Relaxed structures from a DFT study of an O vacancy near the interface of amorphous Hf0.5Zr0.5O2 on amorphous SiO2

They can include metastable forms and reference structures, such as a clean host or a free molecule. Learned potentials proposed many of the starting structures, and made any amorphous part.

A periodic cell (Hf20O149Si35Zr20, charge +2), relaxed in r2SCAN:
224
Lattice="11 0 0 0 11 0 0 0 24.4819" pbc="T T T"
O 3.918 5.827 0.029
Hf 7.975 7.438 0.038
O 7.061 3.756 0.084
Si 7.998 2.428 0.175
Zr 3.296 10.773 0.237
O 0.819 8.673 0.474
O 1.139 3.331 0.554
O 7.033 1.315 0.926
Hf 4.294 7.567 0.926
O 9.31 2.86 1.063
Zr 10.592 4.717 1.128
O 6.19 8.1 1.12
Hf 10.788 10.292 1.201
O 1.541 0.29 1.299
O 9.042 8.795 1.276
Zr 7.3 10.18 1.412
O 8.645 6.017 1.515
O 9.112 0.222 1.933
O 3.981 0.9 1.873
O 3.434 9.296 1.883
Zr 2.236 2.174 2.055
O 0.605 5.979 2.304
O 4.209 3.368 2.486
O 3.392 6.748 2.549
Hf 5.683 1.977 2.709
O 0.168 9.118 2.917
O 5.862 10.834 2.908
O 0.249 1.739 3.003
O 7.391 3.046 2.976
Hf 9.275 1.97 3.069
O 9.781 4.221 3.199
Hf 7.827 5.037 3.161
O 7.543 9.13 3.198
Hf 1.618 7.687 3.275
Zr 9.309 8.22 3.294
O 1.755 3.691 3.438
Zr 3.714 10.516 3.504
O 5.895 5.472 3.638
Zr 3.859 5.018 3.671
O 2.574 1.098 3.944
O 8.196 0.636 4.305
O 8.301 6.653 4.339
Zr 0.326 5.068 4.366
O 10.901 7.18 4.456
O 5.346 1.72 4.649
O 2.647 8.868 4.561
O 2.132 6.062 4.7
Zr 6.724 10.076 4.803
Hf 1.121 2.072 4.967
O 9.98 2.415 5.184
O 9.185 9.111 5.233
O 4.709 10.179 5.207
O 3.846 3.909 5.412
O 7.579 4.42 5.441
O 6.134 8.155 5.399
O 0.28 0.231 5.533
O 4.411 6.331 5.62
Zr 6.472 6.197 5.694
O 1.208 3.92 5.887
Zr 9.208 0.417 6.029
O 10.124 5.378 6.065
Hf 4.109 8.395 6.104
Zr 9.766 7.408 6.241
Hf 4.431 2.183 6.351
O 2.407 1.613 6.632
Zr 9.02 3.683 6.573
Hf 2.697 5.179 6.641
O 7.31 10.668 6.678
Zr 0.919 10.13 7.039
O 8.379 1.86 7.184
O 8.021 6.807 7.153
O 0.429 8.092 7.245
O 2.804 9.635 7.439
O 4.861 0.539 7.572
O 5.881 2.846 7.647
O 3.177 7.011 7.572
O 9.909 10.337 7.672
O 5.112 8.752 7.83
O 3.37 3.692 8.006
O 5.784 5.648 8.031
O 1.164 5.6 8.107
Zr 6.775 0.948 8.226
O 0.024 3.025 8.186
O 8.805 4.299 8.518
O 0.997 0.365 8.639
Zr 1.843 2.226 8.557
Hf 1.651 7.476 8.926
Hf 7.706 5.988 9.002
Hf 4.06 10.312 8.998
Hf 4.791 7.217 9.066
Hf 5.07 3.93 9.306
Zr 10.805 4.649 9.365
O 3.341 1.247 9.609
O 6.099 10.36 9.616
O 8.431 1.137 9.673
O 9.557 6.43 9.729
Zr 10.18 10.857 9.658
O 3.331 8.449 9.812
O 0.433 8.906 9.847
O 6.633 7.475 9.915
O 3.764 5.74 9.985
O 5.935 2.154 10.15
O 6.843 4.559 10.226
O 1.363 3.563 10.433
O 9.019 9.354 10.424
O 1.044 6.308 10.574
Hf 7.95 2.842 10.661
O 9.782 3.673 11.028
Zr 7.116 9.245 10.964
O 10.915 0.93 11.113
O 3.972 3.627 11.103
Zr 10.282 7.763 11.083
O 3.991 10.558 11.325
Hf 4.179 1.682 11.48
Hf 2.532 5.064 11.496
Hf 0.25 2.617 12.014
O 5.368 8.39 12.201
O 8.408 7.709 12.272
O 7.207 10.648 12.345
O 2.378 1.847 12.478
O 7.895 2.201 12.499
Si 4.094 9.485 12.478
O 0.168 7.588 12.802
O 5.423 1.516 13.012
Si 6.947 1.038 13.105
O 0.982 4.338 13.105
O 2.759 8.789 13.068
O 3.287 5.814 13.153
O 0.323 1.927 13.907
Si 8.249 7.492 13.873
Si 5.666 8.505 13.909
O 4.871 9.925 13.896
Si 1.86 1.464 14
O 7.776 5.985 14.245
O 1.927 10.899 14.248
O 9.655 4.163 14.396
Si 0.038 7.514 14.397
O 7.18 8.627 14.377
Si 4.119 5.869 14.513
O 5.11 7.155 14.495
Si 2.228 9.37 14.52
Si 0.261 4.521 14.59
O 7.415 0.767 14.685
O 4.972 4.498 14.685
O 9.513 7.883 14.777
O 0.453 6.082 14.948
O 2.844 2.187 15.041
O 0.914 8.66 15.064
Si 8.417 4.837 15.212
O 7.244 3.829 15.738
O 3.276 9.183 15.712
Si 8.182 0.223 15.904
O 3.365 6.119 15.941
O 0.736 3.829 15.981
Si 5.638 3.879 16.032
O 9.702 0.481 16.165
O 5.096 2.377 16.352
Si 3.52 2.003 16.502
O 9.099 5.503 16.506
O 3.241 0.522 17.054
Si 3.554 9.947 17.09
O 7.564 10.5 17.124
O 0.742 1.511 17.245
O 5.142 4.787 17.298
O 5.142 9.912 17.267
Si 1.141 3.095 17.355
Si 4.168 6.105 17.361
O 2.758 3.073 17.478
Si 10.368 0.816 17.654
O 5.247 7.286 17.683
Si 8.973 5.776 18.078
O 2.729 9.149 18.207
Si 6.373 10.182 18.206
O 9.431 1.906 18.406
O 7.626 6.555 18.359
O 3.061 6.408 18.513
O 10.242 6.644 18.545
O 10.47 10.526 18.601
O 0.377 3.627 18.697
O 8.859 4.395 18.894
Si 6.359 7.339 18.867
O 6.78 8.892 19.054
O 6.232 0.419 19.209
Si 2.706 7.864 19.194
Si 9.89 3.23 19.26
O 1.248 7.732 19.803
Si 10.726 7.28 19.942
Si 9.979 10.216 20.137
O 5.857 6.78 20.298
O 9.89 8.623 20.306
O 3.746 8.289 20.365
O 8.524 10.838 20.393
Si 7.09 0.539 20.584
O 7.264 2.108 20.849
O 9.748 2.947 20.857
O 10.502 6.192 21.131
O 0.015 10.924 21.162
Si 4.747 7.429 21.298
Si 8.373 2.877 21.734
O 6.301 10.841 21.794
O 3.854 6.265 21.954
O 7.78 4.333 22.095
O 5.468 8.415 22.371
O 1.02 7.538 22.637
Si 0.465 0.312 22.661
O 0.991 1.859 22.7
Si 10.638 6.628 22.695
O 5.177 4.193 22.815
O 2.551 4.108 22.904
Si 6.113 9.776 22.976
O 1.767 10.273 23.022
Si 3.848 5.093 23.074
O 8.52 2.068 23.151
Si 6.669 4.639 23.244
O 9.375 7.486 23.16
Si 1.912 2.819 23.64
O 6.739 6.18 23.631
Si 1.632 8.659 23.586
O 10.741 5.41 23.775
O 7.471 9.449 23.821
O 10.424 10.957 23.812
O 3.212 8.563 23.953
O 5.201 10.446 24.151
O 3.033 1.855 24.306

A periodic cell (Hf20O149Si35Zr20, charge +2), relaxed in r2SCAN:
224
Lattice="11 0 0 0 11 0 0 0 24.4819" pbc="T T T"
O 3.878 5.833 0.036
O 7.03 3.727 0.108
Hf 7.961 7.429 0.067
Si 7.99 2.414 0.197
Zr 3.29 10.774 0.243
O 0.798 8.657 0.49
O 1.115 3.328 0.574
O 7.035 1.292 0.949
Hf 4.286 7.571 0.929
O 9.301 2.846 1.085
Zr 10.571 4.727 1.139
O 6.184 8.113 1.152
Hf 10.784 10.273 1.227
O 1.524 0.282 1.314
O 9.027 8.765 1.33
O 8.638 5.964 1.498
Zr 7.307 10.164 1.457
O 3.971 0.896 1.887
O 3.451 9.303 1.874
O 9.114 0.203 1.98
Zr 2.22 2.162 2.071
O 0.599 5.964 2.33
O 4.21 3.364 2.491
O 3.384 6.746 2.546
Hf 5.678 1.97 2.718
O 5.854 10.833 2.929
O 0.245 1.713 3.048
O 7.388 3.036 2.991
O 0.18 9.107 2.956
Hf 9.277 1.964 3.103
O 9.781 4.211 3.224
Hf 7.826 5.025 3.165
Hf 1.616 7.66 3.31
O 7.55 9.152 3.267
O 1.748 3.673 3.449
Zr 9.318 8.245 3.378
Zr 3.709 10.499 3.521
O 5.899 5.489 3.615
Zr 3.879 5.02 3.655
O 2.57 1.081 3.961
O 8.214 0.639 4.361
Zr 0.334 5.039 4.396
O 8.296 6.65 4.35
O 10.895 7.148 4.5
O 2.704 8.83 4.552
O 5.385 1.72 4.671
O 2.148 6.048 4.708
Zr 6.704 10.125 4.844
Hf 1.131 2.057 5
O 9.984 2.422 5.223
O 4.695 10.21 5.247
O 9.222 9.098 5.317
O 3.899 3.916 5.401
O 7.558 4.419 5.44
O 6.14 8.192 5.439
O 0.293 0.232 5.644
O 4.441 6.343 5.627
Zr 6.495 6.225 5.696
O 1.264 3.909 5.894
Zr 9.217 0.405 6.091
O 10.134 5.342 6.123
Hf 4.137 8.411 6.145
Zr 9.786 7.372 6.318
Hf 4.481 2.212 6.375
O 2.454 1.625 6.649
Zr 8.977 3.68 6.594
Hf 2.766 5.19 6.628
O 7.307 10.69 6.72
O 7.991 6.799 7.158
O 0.492 8.095 7.193
Zr 0.888 10.149 7.179
O 8.42 1.851 7.255
O 2.803 9.67 7.452
O 4.879 0.579 7.613
O 3.253 7.014 7.594
O 5.937 2.882 7.679
O 9.873 10.343 7.79
O 5.126 8.775 7.895
O 3.443 3.703 8.008
O 0.043 3.041 8.135
O 1.256 5.574 8.069
O 5.827 5.71 8.141
Zr 6.795 0.984 8.271
Zr 1.884 2.268 8.534
O 8.785 4.291 8.556
O 0.963 0.449 8.741
Hf 1.688 7.481 8.839
Hf 4.057 10.334 9.011
Hf 7.781 6.047 9.065
Hf 4.841 7.273 9.198
Zr 10.822 4.663 9.264
O 9.767 6.557 9.297
Hf 5.105 3.982 9.354
O 3.327 1.261 9.648
O 6.123 10.401 9.628
O 0.474 8.961 9.728
O 8.434 1.106 9.764
O 3.281 8.485 9.779
Zr 10.208 10.839 9.787
O 3.826 5.739 10.018
O 6.726 7.553 9.996
O 5.945 2.185 10.195
O 6.882 4.599 10.282
O 1.403 3.553 10.39
O 1.099 6.311 10.519
Hf 7.958 2.872 10.7
O 9.096 9.301 10.696
O 9.827 3.677 10.981
Zr 10.461 7.656 11.001
Zr 7.15 9.374 10.974
O 3.959 3.626 11.161
O 10.856 0.915 11.305
O 4.061 10.56 11.335
Hf 4.156 1.681 11.527
Hf 2.552 5.085 11.53
Hf 0.31 2.693 11.939
O 8.916 6.619 11.894
O 4.824 8.084 11.936
O 7.217 10.757 12.354
Si 3.964 9.443 12.461
O 2.372 1.752 12.605
O 7.829 2.313 12.56
O 0.353 7.728 12.721
O 1.004 4.447 12.942
O 7.181 8.083 13.013
Si 6.917 1.113 13.149
O 5.371 1.507 13.085
O 2.533 9.179 13.109
O 3.334 5.768 13.213
Si 8.343 6.936 13.352
Si 5.62 8.087 13.421
O 5.036 9.568 13.743
Si 1.788 1.516 14.133
O 0.45 2.445 14.064
O 7.695 5.679 14.121
Si 10.988 7.43 14.262
O 1.228 0.03 14.361
O 5.318 6.924 14.428
O 9.369 7.693 14.35
O 9.646 4.018 14.497
Si 0.286 4.322 14.528
Si 4.186 5.749 14.56
Si 1.888 9.578 14.561
O 7.394 0.807 14.717
O 4.92 4.319 14.782
O 0.332 5.969 14.76
O 0.779 8.557 15.107
O 2.897 1.913 15.211
Si 8.394 4.713 15.235
O 3.077 9.668 15.623
O 7.25 3.694 15.822
Si 8.148 0.331 15.97
O 3.482 6.149 15.973
Si 5.648 3.76 16.129
O 0.848 3.984 16.051
O 9.668 0.59 16.211
O 5.11 2.275 16.517
O 8.958 5.576 16.472
Si 3.528 1.939 16.712
Si 3.499 9.995 17.13
O 7.528 10.49 17.112
O 0.743 1.61 17.225
O 5.099 9.875 17.21
Si 1.171 3.188 17.4
O 5.197 4.728 17.359
Si 4.247 6.058 17.409
O 3.25 0.552 17.476
O 2.786 3.122 17.552
Si 10.398 0.887 17.678
O 5.327 7.231 17.717
Si 8.989 5.805 18.059
O 2.731 8.978 18.095
Si 6.31 10.187 18.18
O 9.457 1.935 18.47
O 10.32 6.598 18.5
O 7.74 6.669 18.499
O 3.132 6.318 18.558
O 10.546 10.576 18.589
O 0.394 3.672 18.754
O 8.86 4.409 18.848
Si 6.395 7.357 18.931
O 6.706 8.935 19.085
O 6.203 0.439 19.175
Si 2.737 7.784 19.187
Si 9.898 3.279 19.297
O 1.29 7.66 19.817
Si 10.751 7.255 19.911
Si 9.998 10.221 20.101
O 9.932 8.623 20.223
O 5.881 6.776 20.348
O 3.771 8.279 20.338
O 8.524 10.82 20.297
Si 7.097 0.523 20.54
O 7.284 2.085 20.84
O 9.731 3.017 20.892
O 10.473 6.202 21.122
O 10.977 10.92 21.186
Si 4.744 7.427 21.316
Si 8.35 2.882 21.752
O 6.344 10.8 21.758
O 3.834 6.267 21.958
O 7.726 4.323 22.117
O 5.455 8.412 22.396
O 0.981 7.553 22.637
Si 0.434 0.305 22.686
O 0.96 1.853 22.723
Si 10.604 6.634 22.691
O 5.14 4.19 22.844
O 2.516 4.108 22.913
Si 6.115 9.781 22.973
O 1.739 10.271 23.04
Si 3.812 5.096 23.084
O 8.506 2.068 23.165
O 9.333 7.484 23.157
Si 6.631 4.627 23.282
Si 1.609 8.655 23.599
Si 1.883 2.818 23.659
O 6.707 6.164 23.686
O 10.721 5.422 23.779
O 10.399 10.946 23.843
O 7.45 9.452 23.855
O 3.189 8.559 23.959
O 5.166 10.482 24.092
O 3.008 1.858 24.325

A periodic cell (Hf20O149Si35Zr20, charge +2), relaxed in r2SCAN:
224
Lattice="11 0 0 0 11 0 0 0 24.4819" pbc="T T T"
Hf 7.956 7.502 0.044
O 7.114 3.816 0.131
Si 8.023 2.466 0.213
Zr 3.333 10.761 0.254
O 1.218 3.343 0.543
O 0.863 8.684 0.517
O 7.035 1.355 0.932
Hf 4.308 7.554 0.941
O 9.344 2.891 1.088
O 6.174 8.174 1.089
Zr 10.715 4.649 1.171
O 9.061 8.884 1.208
Hf 10.806 10.319 1.214
O 1.568 0.315 1.299
Zr 7.331 10.225 1.389
O 8.601 6.267 1.705
O 9.127 0.278 1.909
O 4.027 0.898 1.89
O 3.48 9.311 1.895
Zr 2.289 2.173 2.062
O 0.636 5.998 2.314
O 4.227 3.374 2.492
O 3.391 6.752 2.561
Hf 5.709 1.987 2.723
O 0.127 9.102 2.911
O 5.918 10.834 2.91
O 0.267 1.762 2.99
O 7.416 3.057 2.994
Hf 9.289 1.987 3.086
O 7.567 9.086 3.133
O 9.8 4.255 3.195
Hf 7.83 5.061 3.218
Zr 9.286 8.106 3.177
Hf 1.606 7.704 3.284
O 1.762 3.712 3.418
Zr 3.763 10.527 3.518
Zr 3.859 5.024 3.683
O 5.898 5.46 3.662
O 2.59 1.099 3.942
O 8.213 0.624 4.289
Zr 0.333 5.08 4.393
O 8.3 6.641 4.427
O 10.886 7.179 4.442
O 5.32 1.704 4.64
O 2.639 8.893 4.573
O 2.128 6.076 4.721
Zr 6.791 9.998 4.78
Hf 1.127 2.068 4.952
O 9.988 2.42 5.178
O 9.115 9.092 5.187
O 4.768 10.135 5.193
O 3.835 3.892 5.406
O 6.147 8.102 5.401
O 0.275 0.224 5.485
O 7.6 4.399 5.466
O 4.409 6.304 5.62
Zr 6.475 6.156 5.757
O 1.213 3.912 5.883
Zr 9.213 0.402 6.01
O 10.13 5.382 6.091
Hf 4.123 8.372 6.091
Zr 9.727 7.435 6.207
Hf 4.417 2.166 6.345
O 2.395 1.588 6.618
Zr 9.056 3.673 6.597
Hf 2.703 5.162 6.646
O 7.319 10.645 6.659
Zr 0.942 10.098 6.966
O 8.384 1.845 7.164
O 8.033 6.8 7.193
O 0.444 8.071 7.203
O 2.813 9.604 7.433
O 4.851 0.516 7.558
O 5.882 2.832 7.612
O 3.19 6.995 7.564
O 9.924 10.268 7.613
O 5.126 8.725 7.817
O 3.367 3.648 7.995
O 5.802 5.638 8.006
O 1.183 5.586 8.114
Zr 6.769 0.924 8.193
O 0.021 3.027 8.159
O 0.98 0.336 8.563
Zr 1.826 2.188 8.553
O 8.788 4.248 8.569
Hf 1.653 7.47 8.892
Hf 7.726 5.99 9.033
Hf 4.064 10.28 8.99
Hf 4.799 7.196 9.058
Hf 5.076 3.906 9.282
Zr 10.823 4.636 9.374
O 8.442 1.087 9.619
O 3.318 1.183 9.606
O 6.103 10.339 9.596
Zr 10.182 10.806 9.597
O 9.569 6.396 9.778
O 3.341 8.422 9.802
O 0.447 8.887 9.828
O 3.778 5.699 9.95
O 6.633 7.459 9.931
O 5.945 2.133 10.092
O 6.823 4.558 10.216
O 1.383 3.528 10.406
O 9.042 9.3 10.395
Hf 7.995 2.861 10.527
O 1.059 6.297 10.577
Zr 7.141 9.251 10.939
O 10.961 0.903 11.012
O 9.826 3.641 11.007
O 3.973 3.59 11.079
Zr 10.341 7.755 11.114
O 4.028 10.521 11.358
Hf 4.186 1.651 11.457
Hf 2.549 5.039 11.46
Hf 0.27 2.549 11.989
O 5.479 8.418 12.235
O 8.506 7.719 12.332
O 7.261 10.678 12.288
O 7.918 2.253 12.365
O 2.393 1.755 12.473
Si 4.198 9.498 12.545
O 0.29 7.747 12.82
Si 7 1.093 13.001
O 5.462 1.526 12.957
O 0.997 4.271 13.075
O 3.337 5.853 13.063
O 2.932 8.752 13.214
O 0.317 1.806 13.861
Si 8.382 7.548 13.941
Si 5.788 8.515 13.938
O 5.004 9.946 13.946
Si 1.863 1.376 13.995
O 9.63 4.129 14.346
O 1.981 10.826 14.334
Si 4.161 5.903 14.427
O 7.881 6.066 14.362
Si 0.168 7.551 14.41
O 7.294 8.685 14.434
O 7.563 0.919 14.544
Si 0.237 4.488 14.532
O 5.232 7.133 14.455
O 4.947 4.498 14.63
Si 2.417 9.333 14.673
O 9.658 7.98 14.812
O 0.432 6.049 14.851
O 2.817 2.161 15.023
Si 8.446 4.815 15.238
O 1.157 8.516 15.203
O 7.205 3.871 15.732
Si 7.881 0.144 15.832
O 3.351 6.209 15.811
O 0.696 3.788 15.916
O 3.487 9.265 15.885
Si 5.593 3.914 16.004
O 9.309 0.211 16.447
O 5.034 2.422 16.365
Si 3.463 2.011 16.499
O 9.207 5.329 16.564
O 6.723 10.498 16.645
O 3.186 0.544 17.084
O 0.506 1.46 17.13
O 5.059 4.852 17.23
Si 4.133 6.201 17.241
Si 1.014 3.021 17.29
Si 3.41 9.976 17.336
O 2.624 3.017 17.468
O 5.222 7.39 17.509
Si 10.206 0.739 17.731
Si 8.891 5.677 18.099
O 7.454 6.342 18.163
O 2.344 9.132 18.204
O 4.747 9.936 18.212
Si 6.302 10.18 18.205
O 3.045 6.471 18.402
O 9.341 1.843 18.533
O 0.287 3.577 18.642
O 10.03 6.659 18.646
Si 6.366 7.37 18.668
O 7.046 8.852 18.711
O 10.451 10.485 18.696
O 8.79 4.345 18.992
O 6.698 0.444 19.083
Si 2.568 7.838 19.171
Si 9.847 3.189 19.311
O 1.185 7.481 19.841
Si 10.637 7.204 20.028
O 5.83 6.957 20.133
O 3.608 8.288 20.333
Si 10.073 10.187 20.258
O 9.94 8.603 20.448
Si 7.247 0.546 20.6
O 8.687 10.857 20.691
O 7.317 2.117 20.904
O 9.802 2.946 20.92
O 10.433 6.13 21.229
Si 4.711 7.478 21.196
O 0.208 10.884 21.172
O 6.278 10.802 21.642
Si 8.42 2.893 21.787
O 3.938 6.238 21.874
O 7.834 4.354 22.134
O 5.433 8.438 22.291
Si 0.558 0.304 22.685
O 1.075 1.852 22.713
O 1.034 7.508 22.688
O 5.236 4.192 22.825
Si 10.638 6.617 22.766
O 2.613 4.108 22.876
Si 6.092 9.799 22.886
Si 3.906 5.105 23.032
O 1.837 10.256 23.071
O 8.55 2.086 23.202
O 9.401 7.508 23.222
Si 6.713 4.664 23.27
Si 2.002 2.82 23.632
O 6.761 6.207 23.645
Si 1.664 8.638 23.623
O 7.434 9.48 23.767
O 10.481 10.956 23.803
O 10.729 5.405 23.853
O 3.245 8.532 23.977
O 5.173 10.523 24.015
O 3.104 1.867 24.331
O 3.946 5.841 24.47

A periodic cell (Hf20O149Si35Zr20, charge +1, net moment 1 μB), relaxed in r2SCAN:
224
Lattice="11 0 0 0 11 0 0 0 24.4819" pbc="T T T"
O 3.902 5.824 0.048
Hf 7.958 7.49 0.009
O 7.09 3.782 0.144
Si 8.011 2.439 0.196
Zr 3.322 10.78 0.237
O 0.853 8.676 0.48
O 1.147 3.348 0.554
O 7.038 1.327 0.938
Hf 4.303 7.568 0.931
O 9.332 2.869 1.071
Zr 10.621 4.719 1.119
O 6.185 8.162 1.093
O 9.052 8.833 1.225
Hf 10.804 10.297 1.183
O 1.547 0.304 1.299
Zr 7.327 10.207 1.401
O 8.639 6.143 1.587
O 9.137 0.247 1.917
O 4.006 0.902 1.879
O 3.472 9.315 1.873
Zr 2.258 2.179 2.059
O 0.624 5.981 2.29
O 4.226 3.37 2.491
O 3.398 6.764 2.562
Hf 5.699 1.982 2.728
O 0.148 9.101 2.899
O 5.892 10.833 2.912
O 0.269 1.763 3.01
O 7.41 3.046 2.991
Hf 9.292 1.978 3.077
O 9.788 4.239 3.184
Hf 7.824 5.05 3.174
Zr 9.301 8.154 3.223
O 7.566 9.109 3.163
Hf 1.614 7.69 3.281
O 1.788 3.71 3.43
Zr 3.741 10.52 3.509
O 5.894 5.467 3.64
Zr 3.851 5.018 3.679
O 2.585 1.096 3.943
O 8.213 0.625 4.296
Zr 0.335 5.062 4.363
O 8.296 6.642 4.37
O 10.893 7.168 4.433
O 2.648 8.881 4.553
O 5.335 1.715 4.656
O 2.129 6.069 4.709
Zr 6.76 10.034 4.795
Hf 1.131 2.059 4.974
O 9.988 2.408 5.179
O 9.159 9.088 5.202
O 4.741 10.155 5.199
O 3.85 3.903 5.416
O 7.577 4.407 5.445
O 6.142 8.128 5.394
O 0.285 0.221 5.531
O 4.408 6.321 5.624
Zr 6.47 6.175 5.724
O 1.212 3.911 5.878
Zr 9.212 0.408 6.027
O 10.123 5.369 6.047
Hf 4.114 8.385 6.106
Zr 9.743 7.405 6.216
Hf 4.43 2.177 6.367
O 2.411 1.606 6.636
Zr 9.029 3.675 6.574
Hf 2.697 5.165 6.652
O 7.315 10.656 6.668
Zr 0.92 10.102 7.032
O 8.386 1.847 7.184
O 8.02 6.802 7.165
O 0.426 8.069 7.221
O 2.811 9.628 7.426
O 4.865 0.522 7.572
O 3.171 6.996 7.574
O 5.886 2.831 7.653
O 9.904 10.309 7.661
O 5.115 8.727 7.826
O 3.373 3.672 8.008
O 5.787 5.635 8.03
O 1.161 5.576 8.105
Zr 6.777 0.931 8.231
O 0.026 3.008 8.172
O 8.819 4.309 8.493
O 0.991 0.344 8.621
Zr 1.839 2.202 8.576
Hf 1.639 7.453 8.922
Hf 7.708 5.976 9.019
Hf 4.063 10.297 9.006
Hf 4.791 7.2 9.078
Hf 5.073 3.91 9.323
Zr 10.797 4.622 9.37
O 3.338 1.218 9.612
O 6.096 10.338 9.616
O 8.426 1.108 9.679
O 9.563 6.407 9.736
Zr 10.175 10.83 9.653
O 3.319 8.432 9.801
O 0.422 8.884 9.824
O 6.631 7.462 9.918
O 3.778 5.713 9.993
O 5.928 2.129 10.149
O 6.853 4.531 10.226
O 1.359 3.534 10.428
O 9.021 9.345 10.455
O 1.051 6.283 10.572
Hf 7.924 2.788 10.71
O 9.77 3.631 11.015
Zr 7.11 9.241 11
O 10.939 0.907 11.085
O 3.967 3.596 11.105
Zr 10.281 7.745 11.092
O 3.979 10.53 11.33
Hf 4.178 1.65 11.511
Hf 2.526 5.03 11.507
Hf 0.241 2.587 12.021
O 8.421 7.633 12.249
O 5.336 8.351 12.189
O 7.17 10.642 12.35
O 2.375 1.819 12.494
O 7.874 2.163 12.528
Si 4.079 9.46 12.491
O 0.189 7.588 12.795
O 5.415 1.496 13.02
O 0.986 4.303 13.091
O 2.744 8.78 13.092
Si 6.942 1.003 13.218
O 3.275 5.773 13.161
O 0.312 1.911 13.904
Si 8.247 7.405 13.852
Si 5.65 8.455 13.901
O 4.876 9.887 13.896
Si 1.849 1.446 14.021
O 7.753 5.91 14.235
O 7.17 8.534 14.317
O 1.904 10.883 14.268
O 9.666 4.153 14.377
Si 0.053 7.474 14.392
Si 4.097 5.83 14.531
O 5.069 7.125 14.5
Si 0.27 4.488 14.592
Si 2.219 9.358 14.555
O 4.958 4.47 14.702
O 7.378 0.766 14.755
O 9.514 7.751 14.761
O 0.516 6.049 14.918
O 2.822 2.178 15.061
O 0.906 8.628 15.08
Si 8.42 4.787 15.22
Si 8.414 10.814 15.595
O 3.276 9.191 15.736
O 7.237 3.813 15.757
O 0.728 3.808 15.989
O 3.344 6.088 15.957
Si 5.639 3.86 16.053
O 9.639 0.682 16.207
O 5.067 2.38 16.384
Si 3.497 2.008 16.531
O 9.128 5.439 16.511
O 7.714 10.242 16.948
O 3.22 0.527 17.079
Si 3.616 9.969 17.102
O 5.202 9.989 17.222
O 5.158 4.8 17.307
O 0.717 1.544 17.356
Si 1.121 3.113 17.395
Si 4.171 6.105 17.364
O 2.743 3.093 17.496
Si 10.282 0.885 17.662
O 5.225 7.318 17.652
Si 6.549 10.182 18.039
Si 8.965 5.79 18.067
O 2.816 9.156 18.231
O 7.603 6.572 18.267
O 9.428 1.957 18.538
O 3.083 6.403 18.536
O 10.219 6.69 18.525
O 10.418 10.562 18.588
O 0.371 3.716 18.72
Si 6.362 7.379 18.817
O 6.488 0.451 19.038
O 8.859 4.464 18.97
O 6.778 8.919 19.024
Si 2.733 7.868 19.2
Si 9.899 3.295 19.319
O 1.256 7.743 19.767
Si 10.733 7.305 19.918
Si 10.024 10.242 20.132
O 5.872 6.796 20.251
O 9.923 8.647 20.319
O 3.73 8.273 20.415
Si 7.156 0.545 20.505
O 8.609 10.867 20.535
O 7.28 2.111 20.853
O 9.765 3.025 20.927
O 10.519 6.212 21.114
O 0.117 10.916 21.134
Si 4.783 7.42 21.285
O 6.275 10.812 21.647
Si 8.367 2.888 21.75
O 3.926 6.237 21.962
O 7.757 4.336 22.132
O 5.514 8.399 22.361
Si 0.507 0.305 22.643
O 1.024 7.55 22.638
O 1.022 1.856 22.707
Si 10.637 6.645 22.677
O 2.556 4.116 22.903
O 5.18 4.158 22.892
Si 6.114 9.815 22.89
O 1.808 10.274 23.035
Si 3.862 5.086 23.094
O 9.363 7.493 23.137
O 8.507 2.076 23.172
Si 6.668 4.635 23.295
Si 1.927 2.826 23.645
Si 1.659 8.658 23.587
O 6.725 6.177 23.682
O 10.73 5.435 23.775
O 7.451 9.509 23.793
O 10.455 10.943 23.785
O 3.237 8.547 23.954
O 5.163 10.522 24.01
O 3.046 1.88 24.337
